Relaxed surfaces of SbSc3Te2 (R-3m)

Miller indices refer to the conventional cell with roughly a = 4.1 Å, c = 30.4 Å. A slab's termination, or an adsorbate's site, needn't be the most stable one. Unless it was free, the lattice is the bulk crystal's, which may come from another functional.

A (0 2 -2 13) slab (16 Sb, 48 Sc and 32 Te atoms), relaxed in r2SCAN+rVV10:
96
Lattice="8.2913 0 0 2.0728 25.6527 0 0 0 26.3185" pbc="T T F"
Sc 8.291 11.683 7.933
Te 4.145 0.883 8.094
Te 8.292 0.867 8.093
Sb 4.146 4.919 8.06
Sb 8.291 4.985 8.079
Te 8.291 8.965 8.093
Te 4.146 9.085 8.148
Sc 2.147 6.9 8.402
Sc 6.145 6.9 8.401
Sc 2.049 2.962 8.482
Sc 6.243 2.961 8.482
Te 2.152 12.853 9.182
Te 6.139 12.853 9.182
Sb 2.059 16.978 9.212
Sb 6.233 16.976 9.218
Sc 2.086 23.92 9.307
Sc 6.205 23.928 9.302
Te 2.076 21.074 9.549
Sc 4.145 15.045 9.607
Sc 8.292 14.965 9.618
Te 6.216 21.079 9.551
Sc 4.147 18.871 9.758
Sc 8.29 18.887 9.761
Sc 2.057 9.934 10.074
Sc 6.234 9.934 10.074
Sc 4.147 1.055 11.065
Sc 8.29 1.059 11.076
Sc 4.145 5.008 11.096
Sc 8.292 4.997 11.1
Te 4.144 24.58 11.125
Te 8.293 24.573 11.107
Te 2.072 7.142 11.222
Te 6.22 7.141 11.222
Sb 2.075 3.034 11.283
Sb 6.216 3.035 11.282
Sc 4.143 21.711 11.665
Sc 8.294 21.71 11.666
Te 4.146 10.591 12.134
Te 8.291 10.595 12.134
Sc 2.084 12.76 12.161
Sc 6.207 12.759 12.161
Sc 2.074 16.801 12.194
Sc 6.218 16.802 12.203
Sb 4.146 14.78 12.372
Sb 8.291 14.772 12.384
Te 4.145 18.931 12.608
Te 8.292 18.931 12.611
Sc 4.146 7.821 13.144
Sc 8.291 7.796 13.174
Te 2.073 22.338 13.711
Te 6.218 22.338 13.708
Sb 4.146 0.845 13.935
Sb 8.291 0.836 13.946
Sc 4.145 24.468 14.125
Sc 8.292 24.467 14.116
Sc 2.061 2.857 14.158
Sc 6.23 2.857 14.157
Te 4.146 5.022 14.184
Te 8.291 5.026 14.185
Sc 2.075 19.558 14.653
Sc 6.216 19.559 14.652
Sb 2.07 12.583 15.036
Sb 6.221 12.582 15.036
Te 2.074 8.475 15.096
Te 6.217 8.475 15.096
Sc 4.145 10.619 15.218
Sc 8.292 10.608 15.223
Sc 4.147 14.557 15.242
Te 2.074 16.689 15.193
Te 6.217 16.696 15.211
Sc 8.29 14.561 15.253
Sc 2.089 5.682 16.244
Sc 6.203 5.682 16.244
Sc 2.072 22.398 16.56
Sc 6.219 22.382 16.558
Sc 8.292 0.572 16.711
Sc 4.145 0.651 16.701
Te 4.143 20.195 16.769
Te 8.294 20.19 16.767
Sc 4.132 17.349 17.011
Sc 8.305 17.341 17.017
Te 1.994 2.764 17.137
Te 6.298 2.763 17.136
Sb 4.16 24.291 17.106
Sb 8.277 24.293 17.101
Sc 2.097 12.654 17.836
Sc 6.194 12.655 17.836
Sc 1.999 8.717 17.917
Sc 6.292 8.717 17.917
Te 8.291 6.532 18.17
Te 4.146 6.652 18.226
Sb 4.146 10.631 18.239
Te 4.145 14.749 18.225
Te 8.292 14.733 18.224
Sb 8.291 10.698 18.259
Sc 4.146 3.933 18.385

A (1 1 -2 18) slab (8 Sb, 24 Sc and 16 Te atoms), relaxed in r2SCAN+rVV10:
48
Lattice="7.1805 0 0 2.3935 16.0836 0 0 0 24.2544" pbc="T T F"
Sb 5.941 4.887 7.266
Te 8.226 10.177 7.36
Te 6.137 15.582 7.352
Sc 6.919 7.48 7.746
Sc 4.731 2.303 7.817
Sc 7.301 12.878 7.816
Sb 2.324 3.302 8.676
Te 4.597 8.638 8.79
Te 2.51 13.994 8.766
Sc 3.737 5.772 8.921
Sc 1.512 0.562 9.002
Sc 3.284 11.206 9.024
Sc 7.139 4.334 9.92
Sb 6.18 1.617 10.098
Te 1.226 7.013 10.098
Sc 7.142 9.73 10.101
Sc 7.212 15.155 10.11
Te 5.864 12.373 10.187
Sc 3.726 2.657 11.288
Te 4.823 5.419 11.524
Sc 3.541 8.099 11.494
Sc 3.529 13.549 11.545
Sb 2.491 0.049 11.552
Te 2.294 10.794 11.629
Te 1.296 3.797 12.626
Sc 7.242 1.042 12.71
Te 5.948 9.172 12.73
Sb 8.279 14.542 12.702
Sc 7.23 6.492 12.761
Sc 7.045 11.934 12.966
Te 4.906 2.218 14.068
Sc 5.952 15.52 14.145
Sc 3.629 4.86 14.153
Te 2.364 7.578 14.157
Sb 4.591 12.974 14.156
Sc 3.632 10.257 14.334
Sc 7.487 3.385 15.23
Sc 7.033 8.819 15.333
Sc 9.258 14.029 15.252
Te 1.08 0.597 15.489
Te 6.174 5.953 15.464
Sb 8.447 11.289 15.579
Sc 3.47 1.713 16.438
Sc 6.04 12.287 16.438
Sc 3.852 7.111 16.508
Te 2.545 4.414 16.895
Te 7.028 15.093 16.903
Sb 4.83 9.704 16.988

A (01-18) slab (5 Sb, 15 Sc and 10 Te atoms), relaxed in r2SCAN+rVV10:
30
Lattice="4.1457 0 0 0 13.9881 0 0 0 26.5125" pbc="T T F"
Te 0 4.871 7.404
Sb 0 9.018 7.807
Sc 2.073 6.945 7.937
Sc 0 2.089 8.253
Te 0 13.172 8.349
Sc 2.073 10.931 8.392
Te 2.073 2.543 10.111
Sc 0 4.679 10.384
Sc 2.073 13.614 10.512
Sb 2.073 6.656 10.708
Sc 0 8.652 10.796
Te 2.073 10.739 11.225
Te 0 0.032 12.64
Sc 2.073 2.157 13.014
Sb 0 4.159 13.256
Sc 0 11.153 13.256
Sc 2.073 6.161 13.499
Te 0 8.285 13.872
Te 2.073 11.567 15.287
Sc 0 13.654 15.717
Sb 2.073 1.661 15.804
Sc 2.073 8.692 16.001
Sc 0 3.639 16.129
Te 2.073 5.775 16.402
Sc 2.073 11.375 18.121
Te 0 9.134 18.164
Sc 0 6.229 18.26
Sc 2.073 1.372 18.575
Sb 0 13.288 18.706
Te 0 3.446 19.109

A (01-15) slab (10 Sb, 30 Sc and 20 Te atoms), relaxed in r2SCAN+rVV10:
60
Lattice="8.2913 0 0 2.0728 11.8241 0 0 0 30.3829" pbc="T T F"
Sc 6.207 1.101 8.055
Te 8.294 10.246 8.503
Te 4.145 10.383 8.544
Sb 4.159 6.245 8.775
Sb 8.279 6.33 8.785
Sc 2.156 8.23 9.003
Sc 6.138 8.241 9.007
Te 4.067 2.295 9.288
Te 8.367 2.275 9.282
Sc 6.251 4.386 9.445
Sc 2.04 4.464 9.425
Sc 2.058 11.342 10.409
Sc 6.234 11.35 10.408
Sc 4.145 6.542 11.796
Sc 8.291 6.546 11.797
Te 2.074 8.689 11.797
Te 6.218 8.692 11.8
Sb 2.073 4.572 12.201
Sb 6.218 4.567 12.218
Sc 4.136 2.556 12.281
Sc 8.3 2.558 12.277
Te 2.071 0.389 12.364
Te 6.219 0.396 12.366
Sc 4.141 9.57 13.665
Sc 8.296 9.556 13.684
Te 4.147 6.86 14.821
Te 8.291 6.855 14.82
Sc 2.074 4.733 15.045
Sc 6.218 4.726 15.065
Sb 4.146 2.74 15.191
Sb 8.291 2.74 15.191
Sc 6.217 0.747 15.338
Sc 2.073 0.754 15.318
Te 2.073 10.449 15.563
Te 6.218 10.443 15.562
Sc 2.068 7.747 16.698
Sc 6.223 7.733 16.718
Te 2.072 5.083 18.017
Te 6.22 5.091 18.019
Sc 4.155 2.923 18.102
Sc 8.283 2.921 18.105
Sb 2.073 0.912 18.165
Sb 6.219 0.907 18.182
Te 4.146 8.611 18.583
Te 8.29 8.615 18.586
Sc 2.073 10.758 18.586
Sc 6.219 10.761 18.587
Sc 4.13 5.953 19.975
Sc 8.306 5.961 19.974
Sc 2.041 1.093 20.938
Sc 6.252 1.015 20.958
Te 4.224 3.184 21.094
Te 8.216 3.204 21.101
Sc 4.226 9.062 21.376
Sc 8.208 9.073 21.379
Sb 2.085 10.973 21.598
Sb 6.205 11.059 21.607
Te 6.219 6.92 21.839
Te 2.07 7.057 21.88
Sc 2.084 4.378 22.328

A (10-14) slab (5 Sb, 15 Sc and 10 Te atoms), relaxed in r2SCAN+rVV10:
30
Lattice="4.1457 0 0 0 11.2659 0 0 0 31.4265" pbc="T T F"
Sc 0 10.971 8.109
Te 0 2.377 8.747
Sb 2.073 9.493 9.064
Sc 2.073 4.306 9.529
Te 0 6.235 9.589
Sc 2.073 0.972 10.572
Sc 0 8.847 10.958
Te 2.073 3.555 12.213
Sb 0 0.054 12.403
Sc 0 5.651 12.474
Te 2.073 7.712 12.808
Sc 0 2.444 13.973
Sc 2.073 10.346 14.149
Te 0 5.088 15.395
Sb 2.073 1.526 15.713
Sc 2.073 7.158 15.713
Te 0 9.229 16.032
Sc 2.073 3.971 17.278
Sc 0 0.608 17.453
Te 2.073 6.605 18.619
Sb 0 2.997 19.023
Sc 0 8.666 18.953
Te 2.073 10.762 19.214
Sc 0 5.47 20.468
Sc 2.073 2.079 20.854
Te 0 8.082 21.838
Sc 2.073 10.011 21.898
Sb 2.073 4.824 22.362
Te 0 0.674 22.68
Sc 0 3.346 23.317

A (1 0 -1 13) slab (12 Sb, 36 Sc and 24 Te atoms), relaxed in r2SCAN+rVV10:
72
Lattice="8.2913 0 0 -2.0728 18.6024 0 0 0 26.7616" pbc="T T F"
Sb -0.036 3.423 7.245
Te 2.068 16.262 7.691
Te 6.209 16.366 7.659
Sc -0.001 6.131 7.788
Sc -0.04 0.712 7.896
Sc 4.123 14.544 8.605
Sc 0.011 14.563 8.621
Te 2.057 12.395 9.078
Te 6.226 12.425 9.062
Sb 2.268 6.626 9.235
Sb 6.027 6.642 9.238
Sc 1.898 9.457 9.547
Sc 6.384 9.478 9.546
Te 2.163 0.781 9.6
Sc 1.775 3.776 9.553
Sc 6.49 3.787 9.571
Te 6.143 0.785 9.724
Sc 2.05 17.371 10.387
Sc 6.249 17.447 10.459
Sc -0.001 6.632 11.248
Sb 4.141 9.603 11.289
Sc -0.004 12.461 11.336
Te -0.002 15.461 11.301
Te 4.153 15.49 11.252
Sc 4.151 6.704 11.399
Sc 4.148 12.498 11.35
Te 4.143 3.732 11.483
Sb -0.003 9.549 11.546
Te -0.007 3.71 11.772
Sc 2.108 1.73 12.327
Sc 6.181 1.801 12.474
Te 2.057 18.425 13.216
Te -2.058 18.478 13.232
Sc 2.14 9.718 13.394
Sc 6.142 9.747 13.383
Sb 2.07 12.586 13.377
Sb 6.222 12.608 13.385
Sc 2.149 15.447 13.379
Sc 6.151 15.476 13.368
Te 2.058 6.716 13.529
Te 6.234 6.769 13.545
Sc 4.184 4.791 14.288
Sc -0.035 4.862 14.434
Te 2.079 2.882 14.99
Sb 0.003 15.645 15.216
Te 6.221 2.86 15.279
Sc 0.004 12.733 15.426
Sc 4.143 12.696 15.412
Sc 4.14 18.49 15.363
Te 0.002 9.733 15.46
Te 4.138 9.704 15.51
Sb 4.15 15.591 15.472
Sc 0.001 18.562 15.514
Sc 2.042 7.747 16.303
Sc 6.241 7.823 16.375
Te 4.221 5.807 17.038
Sc 0.297 2.816 17.209
Sc 3.875 2.804 17.191
Te -0.091 5.811 17.162
Sc 1.907 15.716 17.216
Sc 6.393 15.738 17.215
Sb 2.264 18.552 17.524
Sb 6.024 18.568 17.527
Te 2.065 12.769 17.699
Te 6.234 12.799 17.683
Sc -0.011 10.631 18.141
Sc 4.168 10.65 18.157
Sc 2.112 5.879 18.866
Sc 2.073 0.461 18.974
Te 2.082 8.828 19.102
Te 6.223 8.932 19.07
Sb 2.108 3.169 19.517

A (0 2 -2 13) slab (8 Sb, 24 Sc and 16 Te atoms), relaxed in r2SCAN+rVV10 with the first 18 atoms held:
48
Lattice="4.1457 0 0 2.0728 25.6527 0 0 0 25.7541" pbc="T T F"
Sc 2.073 0.425 11.168
Te 4.146 14.978 11.732
Sc 2.073 17.122 11.862
Sb 4.146 19.121 11.881
Sc 2.073 21.119 11.9
Te 4.146 23.263 12.031
Sc 4.146 12.163 12.595
Te 4.146 1.063 13.159
Sc 2.073 3.207 13.29
Sb 4.146 5.205 13.309
Sc 2.073 7.203 13.327
Te 4.146 9.348 13.458
Sc 2.073 23.901 14.022
Te 2.073 12.801 14.587
Sc 4.146 14.945 14.717
Sb 2.073 16.943 14.736
Sc 4.146 18.941 14.755
Te 2.073 21.085 14.885
Te 4.146 5.296 7.409
Sb 4.146 9.444 7.414
Sc 2.073 7.413 7.729
Te 4.146 13.563 7.705
Sc 2.073 11.428 7.806
Sc 4.146 2.653 8.554
Te 2.073 17.177 8.845
Sb 2.073 21.28 8.852
Te 2.073 25.444 9.014
Sc 4.146 19.212 9.116
Sc 4.146 23.227 9.219
Sc 2.073 14.35 9.62
Te 2.073 3.268 10.37
Sc 4.146 5.4 10.412
Sc 4.146 9.381 10.435
Sb 2.073 7.396 10.508
Te 2.073 11.527 10.646
Sc 2.073 9.976 15.608
Sc 4.146 1.056 15.966
Sc 4.146 4.916 16.062
Te 4.146 24.536 16.18
Sb 2.073 2.967 16.378
Te 2.073 7.023 16.356
Sc 4.146 21.709 16.671
Sc 2.073 13.138 17.391
Sc 2.073 17.027 17.502
Te 4.146 11.009 17.607
Sc 4.146 8.294 17.763
Sb 4.146 15.028 17.814
Te 4.146 19.099 17.813

A (10-11) slab (4 Sb, 12 Sc and 8 Te atoms), relaxed in r2SCAN+rVV10 with the first 10 atoms held:
24
Lattice="4.1457 0 0 -2.0728 10.2682 0 0 0 29.744" pbc="T T F"
Sb 2.073 0.418 12.391
Te 0 3.919 13.185
Sc 2.073 9.237 13.766
Sc 2.073 5.762 14.174
Sc 2.073 2.287 14.582
Te 0 7.605 15.162
Sb 0 0.837 15.957
Te 2.073 4.337 16.751
Sc 0 9.655 17.332
Sc 0 6.18 17.74
Sc 2.073 1.261 8.149
Sb 2.073 9.777 8.521
Te 2.073 3.68 9.522
Sc 0 8.863 10.289
Sc 0 1.777 10.814
Sc 0 5.323 10.77
Te 2.073 7.192 11.578
Sc 0 2.668 18.227
Te 2.073 8.034 18.598
Sb 2.073 1.293 19.665
Te 0 4.78 20.332
Sc 2.073 9.914 20.735
Sc 2.073 6.639 21.06
Te 0 8.379 22.242

A (1 1 -2 12) slab (7 Sb, 21 Sc and 14 Te atoms), relaxed in r2SCAN+rVV10:
42
Lattice="7.1805 0 0 2.3935 13.1435 0 0 0 26.5689" pbc="T T F"
Sc 4.316 1.013 7.835
Te 5.909 11.503 7.824
Sb 2.228 2.682 8.179
Sc 7.312 9.184 8.812
Te 8.35 6.568 8.88
Sc 1.401 0.012 9.188
Te 2.482 10.507 9.487
Sc 7.299 3.919 9.629
Sb 6.094 1.328 9.927
Sc 3.399 7.822 10.294
Te 4.788 5.3 10.515
Sc 7.184 11.926 10.6
Sc 3.6 2.572 10.852
Te 5.897 9.234 11.219
Sc 7.197 6.638 11.647
Sb 2.457 0.055 11.751
Te 1.24 3.985 12.218
Sc 3.53 10.663 12.246
Sc 7.202 1.29 12.621
Te 2.352 7.968 12.917
Sc 3.59 5.331 13.284
Sb 8.377 11.903 13.284
Te 4.829 2.695 13.651
Sc 7.159 9.373 13.948
Sc 3.651 0 14.323
Te 5.94 6.678 14.35
Sb 4.723 10.608 14.818
Sc 7.164 4.025 14.922
Te 1.283 1.429 15.35
Sc 3.581 8.091 15.717
Sc 2.39 11.881 15.969
Te 2.392 5.363 16.054
Sc 3.782 2.841 16.275
Sb 8.267 9.335 16.642
Sc 7.062 6.744 16.939
Te 4.699 0.156 17.082
Sc 5.779 10.651 17.381
Te 6.011 4.095 17.688
Sc 7.049 1.479 17.757
Sb 4.952 7.981 18.389
Sc 2.865 9.65 18.733
Te 3.665 12.303 18.745

A (10-13) slab (10 Sb, 30 Sc and 20 Te atoms), relaxed in r2SCAN+rVV10 with the first 27 atoms held:
60
Lattice="4.1457 0 0 -2.0728 32.4353 0 0 0 28.3799" pbc="T T F"
Sc 0 5.605 11.932
Sc 0 20.114 11.899
Sc 2.073 23.53 11.965
Te 2.073 7.62 12.492
Sb 0 11.209 12.497
Te 2.073 14.799 12.502
Sc 0 31.323 13.028
Sc 0 2.304 13.094
Sc 0 16.814 13.061
Te 2.073 18.829 13.62
Sb 0 22.418 13.626
Te 2.073 26.008 13.631
Sc 2.073 10.097 14.157
Sc 0 13.513 14.223
Sc 0 28.023 14.19
Te 2.073 30.038 14.749
Sb 2.073 1.192 14.754
Te 0 4.782 14.759
Sc 2.073 6.797 15.319
Sc 2.073 21.306 15.286
Sc 0 24.722 15.352
Te 0 8.812 15.878
Sb 2.073 12.401 15.883
Te 0 15.991 15.888
Sc 0 0.08 16.415
Sc 2.073 18.006 16.448
Sc 2.073 3.496 16.481
Sc 0 11.135 8.208
Sb 2.073 9.48 8.923
Te 0 13.8 9.007
Sc 0 22.533 9.29
Sc 2.073 15.723 9.895
Sb 2.073 20.984 10.112
Sc 2.073 1.199 10.212
Te 0 17.644 10.214
Te 0 25.114 10.186
Sc 2.073 12.2 10.66
Sc 0 8.954 10.851
Sc 2.073 27.004 11.054
Te 2.073 3.74 11.236
Te 0 28.91 11.346
Sb 2.073 32.229 11.267
Te 0 20.003 16.869
Te 0 27.112 17.043
Sb 2.073 23.697 17.099
Sc 2.073 29.019 17.322
Sc 2.073 14.727 17.629
Sc 0 11.303 17.652
Te 2.073 5.921 18.163
Te 0 30.919 18.19
Sb 0 2.62 18.267
Sc 0 7.831 18.46
Sc 0 22.332 18.505
Sc 2.073 1.066 19.081
Te 2.073 17.251 19.275
Te 2.073 9.716 19.357
Sb 0 13.89 19.437
Sc 0 19.219 19.58
Sc 2.073 12.32 20.231
Te 2.073 21.185 20.337

A (1 1 -2 15) slab (16 Sb, 48 Sc and 32 Te atoms), relaxed in r2SCAN+rVV10:
96
Lattice="14.361 0 0 -1.1967 14.5403 0 0 0 26.5307" pbc="T T F"
Sb 13.004 14.422 7.272
Te 3.601 8.945 7.81
Te 10.893 9.158 7.806
Sc 11.803 11.99 7.983
Sc 4.528 11.57 8.1
Te 5.916 3.739 8.3
Te 13.072 3.879 8.272
Sc 4.934 6.419 8.482
Sc 12.105 6.557 8.461
Sb 2.314 13.11 8.555
Sc 12.082 1.026 8.699
Sb 9.365 13.095 8.716
Sc 4.704 1.137 8.901
Te 0.121 7.739 9.321
Te 7.299 7.673 9.29
Sc 1.439 10.428 9.313
Sc 8.643 10.353 9.317
Te 2.318 2.408 9.778
Te 9.525 2.35 9.752
Sc 8.163 4.911 9.803
Sc 0.957 4.963 9.8
Sc -0.06 14.196 9.795
Sc 7.202 14.17 10.206
Sb 6.154 11.5 10.306
Sb 13.282 11.554 10.33
Sc 4.808 8.944 10.588
Sc 12.022 8.975 10.62
Te 3.49 6.21 10.87
Te 10.677 6.236 10.853
Sc 11.95 3.594 11.015
Sc 4.749 3.575 11.095
Te 13.176 0.895 11.342
Sc 3.668 12.703 11.293
Te 5.999 0.9 11.384
Sc 10.773 12.707 11.406
Sb 2.476 10.106 11.867
Sb 9.655 10.088 11.879
Sc 1.15 7.524 12.096
Sc 8.325 7.513 12.079
Te -0.046 4.771 12.427
Te 7.125 4.779 12.415
Sc 1.268 2.124 12.499
Sc 8.411 2.123 12.51
Te 1.218 13.959 12.666
Te 8.393 13.953 12.801
Sc 0.057 11.213 12.94
Sc 7.229 11.218 12.949
Sb 5.979 8.626 13.251
Sb 13.169 8.635 13.28
Sc 4.73 6.048 13.59
Sc 11.919 6.042 13.582
Te 10.755 3.307 13.73
Te 3.569 3.302 13.865
Sc 4.716 0.596 14.032
Sc 11.934 0.597 14.021
Te 4.833 12.489 14.104
Te 12.023 12.482 14.115
Sc 3.637 9.737 14.435
Sc 10.823 9.747 14.452
Sb 2.311 7.154 14.664
Sb 9.493 7.173 14.652
Te -0.015 1.82 15.147
Sc 8.375 4.554 15.125
Te 7.169 1.825 15.189
Sc 1.119 4.558 15.238
Sc 0.038 13.686 15.435
Sc 7.198 13.667 15.516
Te 8.471 11.025 15.678
Te 1.297 11.051 15.661
Sc -0.021 8.316 15.943
Sc 7.126 8.286 15.911
Sb 5.866 5.706 16.201
Sb 12.994 5.76 16.225
Sc 11.946 3.09 16.325
Sc 4.847 3.064 16.735
Sc 3.83 12.297 16.731
Sc 10.985 12.35 16.728
Te 3.666 0.312 16.753
Te 10.82 0.37 16.778
Sc 3.348 6.833 17.217
Sc 10.505 6.908 17.214
Te 4.666 9.522 17.21
Te 11.849 9.588 17.241
Sc 1.28 1.584 17.63
Sc 8.263 1.695 17.832
Sb 9.783 4.166 17.815
Sb 2.473 4.15 17.975
Sc -0.147 10.842 18.049
Sc 7.043 10.704 18.07
Te 13.232 13.522 18.231
Te 6.076 13.382 18.259
Sc 0.259 5.69 18.43
Sc 7.345 5.271 18.548
Te 8.255 8.102 18.725
Te 1.186 8.316 18.721
Sb 6.144 2.839 19.259
